Relaxed structures: amorphous SiO2/HfO2 with an oxide layer of 75% Ho and 25% Y

Each slab has the added oxide between SiO2 below and HfO2 above. Learned potentials melted, quenched and relaxed it. DFT then relaxed only its middle, for up to 12 steps.

A slab (Hf24Ho6O108Si24Y2), relaxed in r2SCAN:
164
Lattice="10.5 0 0 0 10.5 0 0 0 29" pbc="T T F"
O 8.34 2.939 5.185
O 9.342 5.638 5.425
O 2.795 9.296 5.615
O 0.24 7.899 5.749
O 4.373 0.968 5.773
O 0.444 3.66 5.783
Si 9.357 4.074 5.871
O 2.63 5.498 5.89
O 7.881 7.636 6.146
O 5.598 9.187 6.196
O 5.832 3.13 6.314
Si 9.432 7.019 6.292
Si 4.148 9.952 6.321
O 2.979 3.093 6.39
Si 1.805 4.212 6.515
O 5.072 6.774 6.483
Si 1.552 8.604 6.488
Si 4.413 2.364 6.622
Si 7.42 2.819 6.593
Si 6.339 7.835 6.76
Si 3.541 6.37 6.938
O 8.438 3.956 7.269
O 2.469 7.542 7.353
O 0.802 9.751 7.352
O 7.462 1.465 7.527
O 9.897 6.681 7.832
O 3.784 10.035 7.913
O 1.189 4.68 7.972
O 4.423 2.023 8.21
O 3.766 5.393 8.213
O 6.7 7.83 8.337
Si 0.62 0.262 8.591
O 9.77 1.144 8.578
O 1.883 1.278 8.591
Si 3.447 0.871 8.775
Si 0.252 5.694 8.833
Si 8.202 1.289 8.981
O 5.881 5.748 9.682
O 7.063 0.351 9.776
O 9.706 4.889 9.764
Si 4.282 5.416 9.763
Si 6.598 7.185 9.81
O 1.057 6.596 9.899
O 8.325 2.513 10.01
O 0.423 10.162 10.071
O 4.224 0.594 10.201
O 3.642 6.819 10.273
O 8.094 6.948 10.492
O 5.81 8.209 10.748
Si 5.757 0.702 10.765
O 3.903 4.235 10.753
Si 8.789 5.525 10.93
Si 2.215 7.175 10.854
O 2.145 8.749 11.007
O 5.996 2.28 11.249
Si 7.505 2.917 11.323
O 7.594 4.522 11.305
Si 1.106 9.863 11.505
O 2.062 0.497 12.148
O 5.861 10.31 12.115
O 9.683 5.853 12.246
Si 5.672 8.695 12.295
O 2.125 6.666 12.408
O 10.423 9.469 12.551
O 8.188 2.381 12.696
Ho 4.326 3.824 12.857
O 4.2 8.434 12.968
Ho 9.043 7.79 13.084
O 6.863 7.966 13.119
O 4.61 5.975 13.2
Si 3.414 7.035 13.394
Y 0.473 4.272 13.537
Si 2.209 1.179 13.633
O 6.413 4.124 13.641
O 0.825 2.073 13.661
O 3.664 1.845 13.871
O 2.536 4.461 13.983
Si 7.61 3.141 14.076
Ho 10.134 0.269 14.573
O 8.972 3.858 14.602
Ho 6.191 6.154 14.753
O 8.497 6.691 14.845
O 2.008 0.089 14.871
O 2.861 7.14 14.909
O 7.022 2.067 15.089
O 8.159 10.053 15.075
O 10.312 8.658 15.319
O 0.519 5.21 15.508
O 4.549 4.908 15.887
Hf 2.547 5.033 16.005
Ho 3.945 1.261 16.146
O 2.165 2.851 16.138
O 6.439 7.854 16.148
Hf 8.374 8.345 16.18
O 7.125 4.873 16.339
Hf 9.136 5.185 16.266
Y 1.773 8.593 16.288
O 9.965 1.25 16.516
Hf 7.512 0.951 16.639
O 5.753 0.16 16.802
Hf 0.703 2.545 17.378
O 2.202 6.765 17.404
O 3.333 9.916 17.379
O 8.995 6.808 17.496
O 9.62 3.757 17.641
Hf 5.667 4.469 17.633
O 4.479 2.797 17.699
O 8.339 9.773 17.719
Ho 5.367 8.591 17.861
O 7.208 2.434 17.967
O 4.803 6.34 18.043
O 2.13 4.342 18.255
O 0.899 9.551 18.493
O 1.745 1.585 18.793
O 7.038 4.84 19.125
Hf 3.161 6.315 19.101
Hf 9.598 9.948 19.197
Hf 3.258 2.941 19.304
Hf 8.411 3.262 19.331
O 6.773 7.947 19.25
Hf 2.692 10.161 19.285
Hf 8.132 6.606 19.39
O 3.678 8.311 19.588
O 9.449 1.403 19.737
O 4.058 1.104 19.83
O 4.208 4.657 19.837
O 9.466 4.87 19.912
O 9.512 8.124 19.897
O 2.94 3 21.466
O 8.192 2.999 21.456
O 2.941 6.499 21.467
O 8.193 6.499 21.456
O 2.94 10.001 21.467
O 8.191 10 21.456
O 0.219 2.997 21.656
O 5.466 2.995 21.661
O 0.219 6.497 21.654
O 5.466 6.494 21.659
O 0.218 9.995 21.657
O 5.466 9.995 21.661
Hf 9.605 1.246 21.941
Hf 9.605 4.746 21.941
Hf 9.606 8.245 21.941
Hf 4.353 1.246 21.953
Hf 4.353 4.745 21.953
Hf 4.354 8.245 21.951
Hf 1.688 2.995 23.049
Hf 6.942 2.994 23.043
Hf 1.687 6.495 23.048
Hf 6.942 6.494 23.042
Hf 1.688 9.994 23.049
Hf 6.942 9.994 23.043
O 2.982 1.248 23.425
O 8.235 1.248 23.413
O 2.982 4.745 23.424
O 8.235 4.747 23.411
O 2.983 8.247 23.423
O 8.234 8.247 23.41
O 0.541 1.245 23.469
O 5.795 1.244 23.474
O 0.541 4.746 23.47
O 5.795 4.745 23.474
O 0.541 8.244 23.471
O 5.795 8.244 23.474

A slab (Hf24Ho6O108Si24Y2), relaxed in r2SCAN:
164
Lattice="10.5 0 0 0 10.5 0 0 0 29" pbc="T T F"
O 6.88 1.986 5.181
O 9.453 3.037 5.171
O 0.9 5.006 5.275
O 8.8 5.603 5.395
O 7.811 8.13 5.416
O 8.746 0.333 5.554
O 3.539 5.602 5.572
O 6.226 5.941 5.675
O 4.389 0.881 5.834
Si 8.409 1.913 5.757
Si 9.922 4.499 5.791
O 1.839 7.519 5.785
O 4.967 3.49 5.88
Si 2.026 5.938 6.038
Si 7.684 6.596 6.018
Si 5.539 1.998 6.104
O 10.185 8.838 6.104
O 2.057 10.131 6.086
Si 4.941 5.082 6.191
Si 8.664 9.329 6.165
Si 1.22 8.806 6.528
Si 3.386 0.126 6.875
O 8.416 2.32 7.328
O 10.035 4.465 7.42
O 5.978 1.661 7.65
O 1.813 5.718 7.639
O 7.998 6.759 7.632
O 3.985 9.291 7.561
O 8.048 9.364 7.685
O 4.933 5.23 7.794
O 3.024 1.074 8.118
O 1.264 8.725 8.149
O 1.68 3.224 8.217
Si 0.859 4.606 8.334
O 5.887 7.891 8.343
Si 7.259 2.281 8.444
Si 7.469 8.053 8.484
Si 4.512 8.521 8.862
Si 2.84 2.389 9.005
O 6.816 3.719 9.053
Si 5.315 4.347 9.078
O 4.24 3.166 9.158
O 3.566 7.241 9.334
O 7.691 1.253 9.594
Si 0.802 9.316 9.586
O 10.03 10.39 9.643
O 0.26 5.033 9.771
O 8.066 7.984 9.967
O 4.821 9.365 10.187
O 5.188 5.329 10.383
O 0.432 8.011 10.44
O 1.971 10.049 10.395
Si 8.84 0.592 10.486
O 2.425 2.026 10.517
Si 3.774 6.204 10.547
O 2.627 5.052 10.632
Si 1.095 4.968 11.147
Si 2.276 0.724 11.48
O 9.236 1.807 11.505
Si 8.045 8.395 11.528
O 8.131 10.046 11.537
O 0.707 3.606 11.858
O 3.896 6.842 12.006
Si 0.381 7.752 12.035
O 0.826 6.169 12.203
O 6.703 7.886 12.212
Ho 4.741 9.209 12.348
O 9.286 7.794 12.361
O 3.414 0.352 12.49
O 0.986 1.062 12.483
Si 10.467 2.335 12.458
O 1.384 8.562 12.959
Ho 5.839 6.195 13.127
O 5.91 10.441 13.739
Ho 7.934 0.892 13.771
O 9.776 2.662 13.858
O 4.641 7.613 14.089
Y 2.368 6.644 14.205
O 9.441 10.219 14.35
O 1.688 4.651 14.55
Y 0.904 10.218 14.768
O 6.443 5.889 15.117
O 0.848 7.939 15.373
Hf 0.396 3.518 15.505
O 7.036 1.43 15.609
Hf 5.404 0.128 15.717
O 1.3 1.763 15.679
O 10.042 5.557 15.869
Hf 5.176 7.308 16.032
O 6.505 8.877 16.041
O 3.434 6.25 16.099
O 3.89 1.296 16.251
Si 10.382 7.068 16.323
O 3.832 9.03 16.253
O 9.067 3.227 16.524
Ho 7.998 5.252 16.919
O 8.95 7.576 16.858
O 1.171 10.328 17.311
Hf 2.441 1.545 17.545
Hf 7.884 1.889 17.453
O 1.367 3.551 17.555
O 8.757 10.497 17.585
O 6.203 0.221 17.721
O 6.705 3.564 17.682
O 6.45 6.878 17.692
O 0.929 7.052 17.653
Hf 2.461 8.79 17.784
Hf 7.576 8.92 17.827
Ho 2.559 5.421 17.905
O 3.656 7.42 18.591
O 3.32 10.312 18.693
O 4.13 2.169 18.837
O 9.402 5.268 18.764
O 9.233 2.121 19.035
O 4.283 5.039 19.005
Ho 10.301 0.024 19.177
Hf 0.086 3.538 19.269
Hf 5.561 3.54 19.304
O 9.003 8.519 19.346
Hf 5.116 0.34 19.359
Hf 5.372 6.804 19.383
Hf 10.293 7.017 19.419
O 1.303 1.815 19.621
O 6.221 8.831 19.592
O 1.226 8.666 19.683
O 6.559 1.764 19.828
O 1.289 5.311 19.802
O 6.64 5.275 19.891
O 0.122 0.026 21.434
O 5.373 0.028 21.437
O 0.121 3.521 21.43
O 5.372 3.526 21.438
O 0.12 7.024 21.43
O 5.372 7.026 21.437
O 2.653 0.025 21.628
O 7.902 0.03 21.632
O 2.652 3.527 21.625
O 7.901 3.528 21.631
O 2.651 7.026 21.63
O 7.901 7.029 21.637
Hf 1.537 1.775 21.911
Hf 6.787 1.779 21.921
Hf 1.539 5.274 21.912
Hf 6.789 5.278 21.922
Hf 1.539 8.775 21.913
Hf 6.79 8.78 21.92
Hf 4.125 0.025 23.02
Hf 9.376 0.028 23.02
Hf 4.123 3.526 23.02
Hf 9.377 3.526 23.018
Hf 4.125 7.025 23.021
Hf 9.379 7.026 23.021
O 0.175 1.776 23.39
O 2.98 1.778 23.436
O 5.423 1.776 23.397
O 8.232 1.779 23.445
O 0.175 5.274 23.387
O 2.98 5.275 23.442
O 5.423 5.277 23.396
O 8.233 5.277 23.448
O 0.175 8.771 23.389
O 2.981 8.777 23.443
O 5.423 8.775 23.393
O 8.233 8.782 23.447

A slab (Hf24Ho6O108Si24Y2), relaxed in r2SCAN:
164
Lattice="10.5 0 0 0 10.5 0 0 0 30" pbc="T T F"
O 8.882 0.385 5.37
O 0.942 1.291 5.463
O 3.593 0.827 5.597
O 0.524 9.231 5.593
O 6.196 0.616 5.682
O 0.556 6.672 5.824
Si 10.387 0.167 5.95
O 2.601 3.229 6.105
Si 7.65 1.052 6.216
Si 2.325 1.642 6.206
O 7.774 2.646 6.163
O 9.667 4.363 6.321
O 2.803 8.039 6.329
Si 1.197 8.036 6.445
O 5.389 7.23 6.512
Si 4.857 0.524 6.581
O 7.023 5.058 6.586
Si 8.195 3.984 6.942
O 4.294 5.002 6.917
Si 0.125 5.529 6.891
Si 5.708 5.776 7.174
Si 4.173 8.086 7.189
Si 2.924 4.26 7.32
O 4.696 9.592 7.282
O 10.269 0.291 7.56
O 1.544 5.079 7.551
O 7.701 0.554 7.768
O 2.305 1.253 7.809
O 4.858 1.587 7.838
O 9.619 6.216 7.984
O 0.794 8.129 8.042
O 8.339 3.732 8.539
O 8.791 8.791 8.464
Si 8.999 10.402 8.47
Si 3.509 1.893 8.716
O 3.242 3.494 8.725
O 3.883 7.493 8.683
Si 9.894 7.629 8.721
O 5.988 5.991 8.761
Si 5.071 7.005 9.648
O 9.27 0.37 9.989
Si 8.29 3.519 10.14
O 5.8 8.394 10.077
O 3.738 1.563 10.304
O 10.078 7.355 10.282
O 7.502 2.137 10.554
O 9.8 3.403 10.724
O 7.572 4.788 10.821
O 4.517 6.322 10.971
Si 8.243 0.811 11.168
O 1.021 5.306 11.244
O 1.651 2.554 11.339
Si 0.646 6.896 11.411
O 1.884 7.856 11.519
Si 6.424 8.578 11.549
O 7.35 9.949 11.524
Si 3.265 2.463 11.603
Si 0.594 3.788 11.618
O 3.799 3.97 11.723
O 7.243 7.177 11.78
Si 7.277 5.603 12.181
Si 4.306 5.4 12.298
O 8.848 1.135 12.604
O 5.85 5.092 12.833
O 10.214 6.956 12.787
O 5.425 8.924 12.771
O 3.617 1.754 13.027
Ho 3.196 8.486 13.05
O 0.449 3.597 13.215
O 8.235 5.107 13.378
O 3.489 6.227 13.37
Ho 0.298 1.173 13.598
O 1.786 10.068 13.729
Si 9.603 7.992 13.896
O 9.74 9.584 13.881
O 6.126 1.668 14.023
Ho 7.271 10.216 13.996
O 8.012 7.826 14.145
Si 4.564 1.879 14.399
Ho 10.008 5.009 14.605
Ho 6.862 4.016 14.92
O 9.085 3.04 14.985
O 4.52 3.378 15.085
O 10.32 7.373 15.238
O 3.018 8.208 15.266
O 4.024 0.775 15.481
Y 1.055 9.308 15.613
O 5.92 6.131 15.715
O 6.291 8.844 15.689
O 0.212 0.913 15.772
O 7.819 0.361 15.943
Hf 7.699 7.137 16.028
O 8.476 5.376 16.123
Hf 4.614 7.714 16.218
Hf 9.114 1.872 16.543
O 7.279 2.976 16.825
Ho 3.528 4.273 16.869
Hf 3.637 0.456 17.426
O 8.611 8.537 17.375
Hf 6.83 9.784 17.45
O 2.94 2.355 17.581
O 1.611 5.028 17.574
O 4.711 9.163 17.605
O 3.972 6.405 17.662
O 1.923 9.816 17.655
O 6.659 7.398 18.021
O 5.541 0.869 18.066
O 8.123 0.877 18.249
O 5.383 4.161 18.188
O 9.914 2.892 18.285
Hf 6.459 2.507 18.472
Hf 5.5 5.986 18.839
O 10 6.214 19.078
Hf 1.644 5.805 19.34
Hf 8.549 7.625 19.252
Y 1.679 2.572 19.351
O 3.15 0.578 19.63
Hf 9.258 4.329 19.574
O 10.151 8.979 19.553
Hf 1.66 9.568 19.62
O 3.155 4.42 19.681
Hf 9.172 0.263 19.755
O 7.441 5.788 19.806
O 2.505 7.694 19.807
O 7.467 9.409 19.826
O 0.541 0.81 20.033
O 7.693 2.763 20.003
O 0.576 4.277 20.296
O 5.088 2.472 20.843
O 5.016 6.108 20.814
O 4.96 9.465 21.071
Hf 4.018 0.749 21.547
O 8.386 0.706 21.536
O 8.515 4.362 21.544
O 8.412 7.667 21.469
O 2.63 2.506 21.612
Hf 3.917 4.2 21.572
Hf 3.854 7.785 21.593
O 2.499 9.511 21.627
O 2.621 5.969 21.686
Hf 6.915 2.497 21.895
Hf 6.915 6.001 21.895
Hf 6.915 9.498 21.898
O 6.025 0.748 22.52
O 6.027 4.249 22.513
O 6.025 7.748 22.522
O 0.001 2.488 22.552
O 0 5.994 22.554
O -0.001 9.492 22.563
Hf 9.437 0.746 23.268
Hf 9.439 4.247 23.255
Hf 9.437 7.747 23.264
O 3.078 0.744 23.441
O 3.08 4.248 23.44
Hf 1.751 2.493 23.488
Hf 1.752 5.995 23.49
O 3.082 7.747 23.451
Hf 1.752 9.492 23.494
O 8.223 2.496 23.615
O 8.221 5.99 23.61
O 8.221 9.492 23.621
O 0.712 0.747 24.337
O 0.712 4.242 24.328
O 0.711 7.741 24.335

A slab (Hf24Ho6O108Si24Y2), relaxed in r2SCAN:
164
Lattice="10.5 0 0 0 10.5 0 0 0 29" pbc="T T F"
O 8.595 2.858 5.111
O 0.786 3.398 5.287
O 10.207 0.818 5.375
O 5.875 2.416 5.432
O 2.65 5.409 5.449
O 3.262 2.797 5.585
Si 10.053 2.413 5.713
O 3.583 8.041 5.659
O 1.741 9.798 5.651
O 4.184 0.282 5.871
Si 7.246 3.088 6.012
Si 2.167 3.931 5.99
Si 4.482 1.883 6.116
O 9.866 8.601 6.069
O 5.073 6.066 6.223
Si 3.209 9.513 6.246
Si 0.245 10.005 6.185
O 7.181 4.684 6.294
Si 3.532 6.531 6.263
O 7.477 7.368 6.261
Si 6.567 6.095 6.797
Si 8.673 8.107 7.093
O 10.048 2.59 7.323
O 7.49 2.323 7.421
O 2.063 4.099 7.625
O 4.572 2.184 7.705
O 2.935 6.519 7.784
O 3.147 9.309 7.849
O 0.291 10.341 7.775
O 8.343 9.506 7.888
Si 8.811 2.454 8.343
O 6.499 6.269 8.418
O 8.938 7.068 8.362
Si 2.335 5.307 8.695
Si 9.527 10.202 8.785
O 5.964 0.257 8.975
Si 4.934 1.556 9.146
O 9 1.128 9.224
O 0.782 5.633 9.228
Si 7.641 6.984 9.341
O 8.708 3.634 9.426
Si 3.231 9.757 9.408
O 3.538 0.832 9.604
O 3.325 4.98 9.918
O 6.978 8.312 9.95
O 4.458 8.88 10.029
O 9.65 9.307 10.148
Si 5.935 9.557 10.085
O 5.346 2.659 10.209
Si 10.254 5.889 10.417
O 1.94 9.609 10.398
O 8.539 6.237 10.471
Si 8.776 3.511 11.06
O 0.281 7.172 11.246
Ho 4.798 4.308 11.347
O 10.011 4.629 11.429
O 6.162 10.346 11.454
O 9.353 2.156 11.629
Si 9.92 8.524 11.552
O 7.454 4.093 11.754
Si 1.845 10.132 11.948
O 1.518 1.163 12.444
O 0.372 9.523 12.426
O 8.748 8.072 12.568
Ho 8.387 5.817 12.831
O 3.153 9.753 12.792
O 6.025 6.103 12.941
Si 6.471 0.161 12.993
O 3.431 3.68 13.019
O 8.07 0.418 13.208
Hf 10.035 1.225 13.219
O 5.607 1.375 13.634
O 3.005 6.293 13.912
O 6.181 9.309 13.862
Y 3.337 1.348 13.986
Si 3.325 4.744 14.26
O 9.989 5.4 14.31
Ho 4.064 8.438 14.311
Si 6.025 5.634 14.477
O 9.809 2.615 14.605
Y 8.282 9.085 14.616
O 7.482 4.979 14.736
O 4.848 4.649 14.875
O 9.938 10.486 14.864
Ho 1.106 6.539 15.349
O 2.17 8.362 15.336
O 2.198 4.441 15.431
O 1.661 1.339 15.532
O 5.891 6.911 15.545
O 4.02 10.274 15.482
Hf 9.158 4.251 15.744
O 9.467 7.698 15.761
Ho 5.985 1.563 15.892
O 4.047 2.487 15.879
Hf 9.48 1.277 16.316
O 7.903 2.674 16.311
O 7.693 10.44 16.387
Hf 2.326 2.758 16.732
Ho 2.15 9.954 16.744
O 10.296 5.43 17.149
O 0.043 3.015 17.193
Si 6.158 6.543 17.168
O 7.691 6.083 17.364
O 0.143 0.301 17.63
Hf 9.382 7.273 17.626
O 5.078 5.435 17.656
O 0.894 7.899 17.662
O 5.543 0.782 17.877
O 5.87 8.024 17.85
O 2.748 1.368 18.215
Hf 7.144 10.004 18.32
O 2.403 4.193 18.454
O 8.512 8.651 18.689
Hf 0.499 4.379 18.835
O 8.294 0.978 18.925
O 3.158 9.192 18.893
Hf 4.288 0.985 19.356
Hf 4.258 4.785 19.384
Hf 10.149 0.849 19.474
O 3.125 6.609 19.531
Hf 1.553 7.932 19.477
Hf 4.69 7.961 19.526
O 4.906 2.849 19.753
O 0.399 6.202 19.8
O 0.337 2.692 19.932
O 5.601 6.2 20.037
O 0.594 9.665 20.047
O 5.65 9.775 19.951
O 4.321 0.98 21.627
O 9.572 0.986 21.621
O 4.318 4.483 21.625
O 9.566 4.485 21.622
O 4.32 7.983 21.628
O 9.569 7.977 21.625
O 1.597 0.978 21.823
O 6.849 0.98 21.814
O 1.595 4.48 21.828
O 6.845 4.48 21.815
O 1.597 7.974 21.826
O 6.847 7.98 21.816
Hf 0.483 2.729 22.109
Hf 5.731 2.729 22.106
Hf 0.481 6.227 22.115
Hf 5.731 6.23 22.105
Hf 0.484 9.727 22.108
Hf 5.731 9.73 22.109
Hf 3.068 0.977 23.212
Hf 8.318 0.98 23.204
Hf 3.069 4.478 23.213
Hf 8.315 4.479 23.206
Hf 3.068 7.976 23.215
Hf 8.316 7.979 23.207
O 1.92 2.728 23.639
O 4.362 2.729 23.579
O 7.168 2.73 23.632
O 9.609 2.732 23.577
O 1.922 6.227 23.645
O 4.364 6.23 23.581
O 7.169 6.23 23.63
O 9.61 6.229 23.586
O 1.92 9.726 23.638
O 4.362 9.732 23.584
O 7.17 9.73 23.633
O 9.61 9.732 23.575

A slab (Hf24Ho6O108Si24Y2), relaxed in r2SCAN:
164
Lattice="10.5 0 0 0 10.5 0 0 0 29" pbc="T T F"
O 2.804 2.815 5.187
O 8.186 3.61 5.168
O 5.684 2.677 5.334
O 4.209 0.537 5.398
O 9.304 6.249 5.425
O 0.268 4.088 5.508
O 7.726 0.898 5.552
O 0.856 7.983 5.609
Si 4.201 2.12 5.76
Si 7.235 2.443 5.843
Si 9.264 4.665 5.841
O 6.186 9.282 5.83
O 3.549 8.567 5.918
O 8.827 8.846 5.851
Si 1.425 3.113 6.078
Si 9.853 7.605 6.161
Si 4.667 9.713 6.218
Si 7.643 9.903 6.244
O 0.707 1.694 6.472
Si 2.077 8.446 6.593
O 1.689 9.894 7.197
O 4.124 2.274 7.365
O 8.797 4.752 7.396
O 7.365 2.613 7.465
O 1.978 3.761 7.464
Si 0.971 0.713 7.755
O 2.145 7.383 7.826
O 10.065 7.369 7.787
O 4.688 10.034 7.807
O 7.71 10.076 7.854
Si 2.926 2.761 8.332
Si 7.881 3.848 8.383
O 10.11 0.345 8.518
O 6.351 4.538 8.6
O 1.993 1.491 8.762
Si 0.854 7.152 8.79
Si 8.656 0.029 9.111
O 3.652 3.716 9.397
Si 4.802 9.479 9.357
O 5.501 7.994 9.501
O 0.829 8.561 9.565
Si 5.216 4.091 9.679
O 8.566 3.97 9.83
O 7.987 1.284 9.878
O 0.85 6.01 9.917
O 5.771 0.014 10.101
O 5.78 2.689 10.236
O 3.39 9.534 10.18
O 9.041 9.581 10.438
O 5.004 5.511 10.515
O 7.514 6.404 10.537
Si 6.514 1.332 10.623
Si 5.96 6.896 10.642
Si 0.04 9.047 10.848
Si 8.196 4.976 11.117
O 1.02 10.196 11.442
Si 0.458 6.198 11.528
Si 2.692 10.169 11.525
O 3.125 1.212 11.662
O 9.661 5.287 11.779
O 10.463 7.755 11.819
O 7.183 4.305 12.1
O 5.463 7.388 12.098
O 6.723 1.216 12.195
O 4.145 3.514 12.368
O 1.713 6.1 12.519
Ho 3.946 5.677 12.629
Si 3.384 2.211 12.919
O 3.059 9.323 12.855
Ho 8.677 0.711 13.011
O 1.973 2.641 13.627
Ho 6.179 3.087 13.623
O 10.132 9.46 13.828
O 4.36 1.54 14.039
O 8.252 2.389 14.039
Ho 1.57 8.255 14.031
Y 5.451 8.666 14.02
O 7.601 9.516 14.044
O 5.292 5.076 14.198
O 3.544 7.125 14.445
Si 8.964 9.352 14.984
Si 1.998 2.944 15.242
O 2.935 4.234 15.583
O 6.026 7.382 15.749
O 9.143 0.302 15.757
O 6.064 2.316 15.806
Hf 4.314 5.752 15.781
O 5.283 9.837 15.799
O 2.493 1.522 15.943
O 0.529 3.056 15.873
O 8.973 7.967 15.853
O 1.204 8.966 16.067
Hf 4.512 1.153 16.199
Ho 8.22 2.4 16.184
O 8.551 4.584 16.275
Hf 7.676 6.328 16.51
O 5.91 4.986 16.861
Ho 0.565 0.844 17.036
O 1.523 6.335 17.413
Hf 0.325 7.982 17.535
Hf 5.413 8.575 17.544
Y 0.189 4.545 17.573
O 4.092 6.854 17.586
O 4.152 2.507 17.84
O 9.407 6.412 17.847
O 3.969 10.018 17.786
O 9.742 2.484 17.94
O 9.952 9.736 18.119
O 7.073 2.284 18.286
O 6.947 7.031 18.267
Hf 5.69 3.754 18.36
O 6.814 9.675 18.426
O 1.775 1.039 18.899
O 1.905 4.393 19.041
Hf 2.814 6.47 19.075
O 1.663 8.222 19.105
Hf 8.468 9.758 19.437
Hf 2.919 2.683 19.462
Hf 8.522 2.838 19.507
Hf 2.993 9.89 19.496
O 7.127 4.504 19.57
Hf 8.264 6.184 19.559
O 4.358 4.346 19.83
O 9.618 4.585 19.866
O 4.149 8.107 19.861
O 9.208 7.979 20.012
O 4.105 1.025 20.083
O 9.188 1.013 20.059
O 2.978 2.766 21.609
O 8.229 2.774 21.613
O 2.983 6.272 21.608
O 8.231 6.27 21.614
O 2.981 9.777 21.613
O 8.232 9.77 21.613
O 0.256 2.771 21.809
O 5.507 2.769 21.806
O 0.259 6.269 21.803
O 5.509 6.272 21.81
O 0.258 9.77 21.811
O 5.511 9.771 21.804
Hf 4.392 1.019 22.097
Hf 9.644 1.02 22.097
Hf 4.396 4.52 22.092
Hf 9.643 4.521 22.097
Hf 4.397 8.022 22.094
Hf 9.645 8.019 22.097
Hf 1.73 2.769 23.196
Hf 6.977 2.769 23.197
Hf 1.731 6.269 23.192
Hf 6.981 6.27 23.2
Hf 1.731 9.77 23.198
Hf 6.98 9.77 23.197
O 0.582 1.021 23.624
O 3.023 1.022 23.572
O 5.831 1.02 23.623
O 8.272 1.023 23.568
O 0.584 4.523 23.622
O 3.025 4.519 23.562
O 5.832 4.52 23.621
O 8.274 4.522 23.572
O 0.584 8.017 23.623
O 3.025 8.022 23.564
O 5.833 8.024 23.625
O 8.275 8.02 23.57

A slab (Hf24Ho6O108Si24Y2), relaxed in r2SCAN:
164
Lattice="10.5 0 0 0 10.5 0 0 0 29" pbc="T T F"
O 7.322 1.73 5.183
O 6.641 9.567 5.262
O 9.236 10.458 5.291
O 7.495 7.1 5.448
O 0.609 8.67 5.407
O 7.77 4.581 5.5
Si 7.697 0.242 5.735
O 1.306 0.767 5.651
O 10.034 6.24 5.714
O 4.83 7.526 5.85
O 2.22 6.694 5.908
Si 0.179 10.134 5.946
Si 6.352 8.117 5.994
O 3.028 2.708 6.121
Si 7.357 3.101 6.089
Si 8.454 5.959 6.09
O 4.219 4.967 6.21
Si 0.727 7.261 6.208
Si 3.73 6.478 6.475
O 5.844 3.1 6.706
Si 1.938 1.7 6.823
Si 4.263 3.494 6.877
O 8.655 2.882 7.018
O 7.672 0.173 7.369
O 0.671 2.4 7.624
O 6.643 8.289 7.577
O 0.143 10.117 7.576
O 8.443 6.073 7.724
O 0.541 7.594 7.809
O 2.887 0.908 7.909
O 3.634 6.554 8.072
Si 9.725 2.888 8.205
Si 7.491 9.409 8.378
O 3.903 3.24 8.47
Si 0.024 8.908 8.657
O 10.012 4.357 8.84
O 8.921 8.8 8.862
Si 3.535 1.8 9.107
Si 8.72 5.329 9.14
O 4.862 1.002 9.448
O 9.067 2.051 9.474
O 7.499 4.171 9.504
Si 4.316 6.835 9.538
O 6.882 9.904 9.759
O 4.268 8.455 9.859
O 5.77 6.348 10.002
O 0.813 9.016 10.009
Si 7.939 2.842 10.346
O 2.639 2.04 10.429
Si 5.975 0.502 10.465
O 8.831 6.189 10.476
O 3.246 6.164 10.627
O 6.821 1.817 10.875
Si 4.196 9.042 11.373
O 0.46 3.151 11.45
Si 1.18 9.563 11.456
O 2.759 9.718 11.508
O 0.734 0.629 11.697
Si 1.632 2.044 11.674
Y 7.007 5.884 11.733
O 5.283 10.21 11.686
O 8.408 3.569 11.761
Si 3.687 6.272 12.18
O 4.33 7.824 12.433
Si 9.796 3.268 12.575
O 0.465 8.777 12.655
O 4.946 5.44 12.75
Ho 0.135 6.603 13.123
O 2.162 2.161 13.18
O 2.435 6.203 13.211
O 8.415 6.617 13.417
O 9.613 2.006 13.579
O 10.149 4.416 13.639
Ho 0.702 0.335 14.043
O 2.632 10.117 14.233
O 5.444 10.147 14.646
Ho 4.168 6.455 14.955
O 6.227 6.615 15.186
O 0.124 6.896 15.232
Si 3.92 10.074 15.171
Ho 2.704 2.807 15.294
Hf 9.865 3.121 15.438
Hf 8.075 6.586 15.415
O 0.824 1.754 15.607
O 3.901 4.511 15.708
O 3.816 8.582 15.916
O 0.992 4.489 15.963
O 8.598 4.64 16.015
O 3.783 0.981 16.091
O 8.577 1.443 16.118
Y 6.972 10.286 16.054
O 8.302 8.539 16.186
Si 0.909 6.064 16.378
O 2.39 6.57 16.899
O 2.479 2.77 17.726
O 10.45 6.341 17.747
O 10.276 2.934 17.797
O 5.19 9.887 17.78
O 5.062 2.85 17.921
Ho 3.745 4.665 17.863
O 4.907 6.59 17.877
O 7.788 6.573 17.855
Hf 3.667 8.246 17.927
O 10.311 9.876 17.938
Hf 9.215 1.194 18.04
O 2.585 9.992 18.017
Hf 3.719 1.218 18.165
Ho 8.816 4.6 18.241
Hf 8.828 8.323 18.238
O 7.765 10.199 18.28
O 7.827 2.442 18.755
Hf 1.14 2.951 19.372
O 2.13 4.777 19.368
Hf 6.252 6.477 19.398
O 2.181 7.982 19.383
Hf 1.149 9.924 19.448
Hf 6.147 3.097 19.543
Hf 6.171 9.815 19.526
Hf 0.984 6.383 19.558
O 2.269 1.245 19.728
O 7.287 4.793 19.682
O 7.407 8.189 19.719
O 5.122 1.143 19.896
O 10.229 1.183 19.89
O 4.85 4.748 19.917
O 10.143 8.134 19.897
O 4.846 8.28 19.872
O 10.183 4.689 19.971
O 0.816 2.946 21.599
O 6.064 2.95 21.592
O 6.066 6.447 21.59
O 0.818 6.451 21.598
O 0.817 9.947 21.602
O 6.066 9.948 21.592
O 3.535 2.948 21.784
O 8.79 2.95 21.792
O 3.54 6.449 21.792
O 8.788 6.452 21.787
O 8.791 9.948 21.792
O 3.539 9.951 21.785
Hf 4.655 1.2 22.071
Hf 9.907 1.2 22.084
Hf 4.652 4.698 22.074
Hf 9.903 4.702 22.077
Hf 4.655 8.2 22.072
Hf 9.907 8.199 22.083
Hf 2.069 2.947 23.182
Hf 7.316 2.948 23.178
Hf 2.069 6.448 23.182
Hf 7.316 6.448 23.177
Hf 2.073 9.948 23.183
Hf 7.319 9.947 23.178
O 6.023 1.201 23.545
O 6.019 4.699 23.549
O 6.023 8.2 23.546
O 0.774 1.2 23.56
O 3.218 1.199 23.601
O 8.464 1.198 23.605
O 0.771 4.703 23.55
O 3.213 4.695 23.602
O 8.461 4.701 23.601
O 0.777 8.198 23.557
O 3.219 8.202 23.601
O 8.465 8.197 23.605
